Relaxed crystal structures

La2Ga2Br (P63/mmc), relaxed in r2SCAN+rVV10:
{"group": "P6_3/mmc", "cell": {"a": 4.222, "c": 17.025}, "sites": [["La", "4e", 0, 0, 0.1235], ["Ga", "4f", "1/3", "2/3", 0.5106], ["Br", "2c", "1/3", "2/3", 0.25]]}

La2Ru2I (P63/mmc), relaxed in r2SCAN+rVV10:
{"group": "P6_3/mmc", "cell": {"a": 4.315, "c": 17.723}, "sites": [["La", "4e", 0, 0, 0.1062], ["Ru", "4f", "1/3", "2/3", 0.5059], ["I", "2c", "1/3", "2/3", 0.25]]}

Hf2InB2 (P63/mmc), relaxed in r2SCAN+rVV10:
{"group": "P6_3/mmc", "cell": {"a": 3.188, "c": 16.608}, "sites": [["Hf", "4e", 0, 0, 0.0999], ["B", "4f", "1/3", "2/3", 0.5007], ["In", "2c", "1/3", "2/3", 0.25]]}

K (P63/mmc), relaxed in r2SCAN+rVV10:
{"group": "P6_3/mmc", "cell": {"a": 4.737, "c": 38.6}, "sites": [["K", "4e", 0, 0, 0.15], ["K", "4f", "1/3", "2/3", 0.55], ["K", "2c", "1/3", "2/3", 0.25]]}

Rb (P63/mmc), relaxed in r2SCAN+rVV10:
{"group": "P6_3/mmc", "cell": {"a": 5.089, "c": 41.169}, "sites": [["Rb", "4e", 0, 0, 0.15], ["Rb", "4f", "1/3", "2/3", 0.55], ["Rb", "2c", "1/3", "2/3", 0.25]]}

Ca (P63/mmc), relaxed in r2SCAN+rVV10:
{"group": "P6_3/mmc", "cell": {"a": 3.921, "c": 32.078}, "sites": [["Ca", "4e", 0, 0, 0.1497], ["Ca", "4f", "1/3", "2/3", 0.5499], ["Ca", "2c", "1/3", "2/3", 0.25]]}

Ca4Yb (P63/mmc), relaxed in r2SCAN+rVV10:
{"group": "P6_3/mmc", "cell": {"a": 3.882, "c": 31.688}, "sites": [["Ca", "4e", 0, 0, 0.1524], ["Ca", "4f", "1/3", "2/3", 0.0509], ["Yb", "2c", "1/3", "2/3", 0.25]]}

Ca4Mg (P63/mmc), relaxed in r2SCAN:
{"group": "P6_3/mmc", "cell": {"a": 3.874, "c": 30.266}, "sites": [["Ca", "4e", 0, 0, 0.1609], ["Ca", "4f", "1/3", "2/3", 0.5533], ["Mg", "2c", "1/3", "2/3", 0.25]]}

NaSr4 (P63/mmc), relaxed in r2SCAN:
{"group": "P6_3/mmc", "cell": {"a": 4.29, "c": 33.784}, "sites": [["Sr", "4e", 0, 0, 0.1558], ["Sr", "4f", "1/3", "2/3", 0.5519], ["Na", "2c", "1/3", "2/3", 0.25]]}

NaCa4 (P63/mmc), relaxed in r2SCAN+rVV10:
{"group": "P6_3/mmc", "cell": {"a": 3.917, "c": 31.676}, "sites": [["Ca", "4e", 0, 0, 0.1507], ["Ca", "4f", "1/3", "2/3", 0.5506], ["Na", "2c", "1/3", "2/3", 0.25]]}

NaSr2Ca2 (P63/mmc), relaxed in r2SCAN:
{"group": "P6_3/mmc", "cell": {"a": 4.116, "c": 32.855}, "sites": [["Sr", "4e", 0, 0, 0.1495], ["Ca", "4f", "1/3", "2/3", 0.5477], ["Na", "2c", "1/3", "2/3", 0.25]]}

Na2Sr3 (P63/mmc), relaxed in r2SCAN:
{"group": "P6_3/mmc", "cell": {"a": 4.225, "c": 32.927}, "sites": [["Sr", "4e", 0, 0, 0.1425], ["Na", "4f", "1/3", "2/3", 0.5437], ["Sr", "2c", "1/3", "2/3", 0.25]]}

NaCa4 (P63/mmc), relaxed in r2SCAN:
{"group": "P6_3/mmc", "cell": {"a": 3.931, "c": 31.862}, "sites": [["Ca", "4e", 0, 0, 0.1504], ["Ca", "4f", "1/3", "2/3", 0.0506], ["Na", "2c", "1/3", "2/3", 0.25]]}

SrCa4 (P63/mmc), relaxed in r2SCAN+rVV10:
{"group": "P6_3/mmc", "cell": {"a": 3.996, "c": 32.688}, "sites": [["Ca", "4e", 0, 0, 0.1461], ["Ca", "4f", "1/3", "2/3", 0.0485], ["Sr", "2c", "1/3", "2/3", 0.25]]}

NaSr4 (P63/mmc), relaxed in r2SCAN+rVV10:
{"group": "P6_3/mmc", "cell": {"a": 4.266, "c": 33.584}, "sites": [["Sr", "4e", 0, 0, 0.1558], ["Sr", "4f", "1/3", "2/3", 0.5519], ["Na", "2c", "1/3", "2/3", 0.25]]}
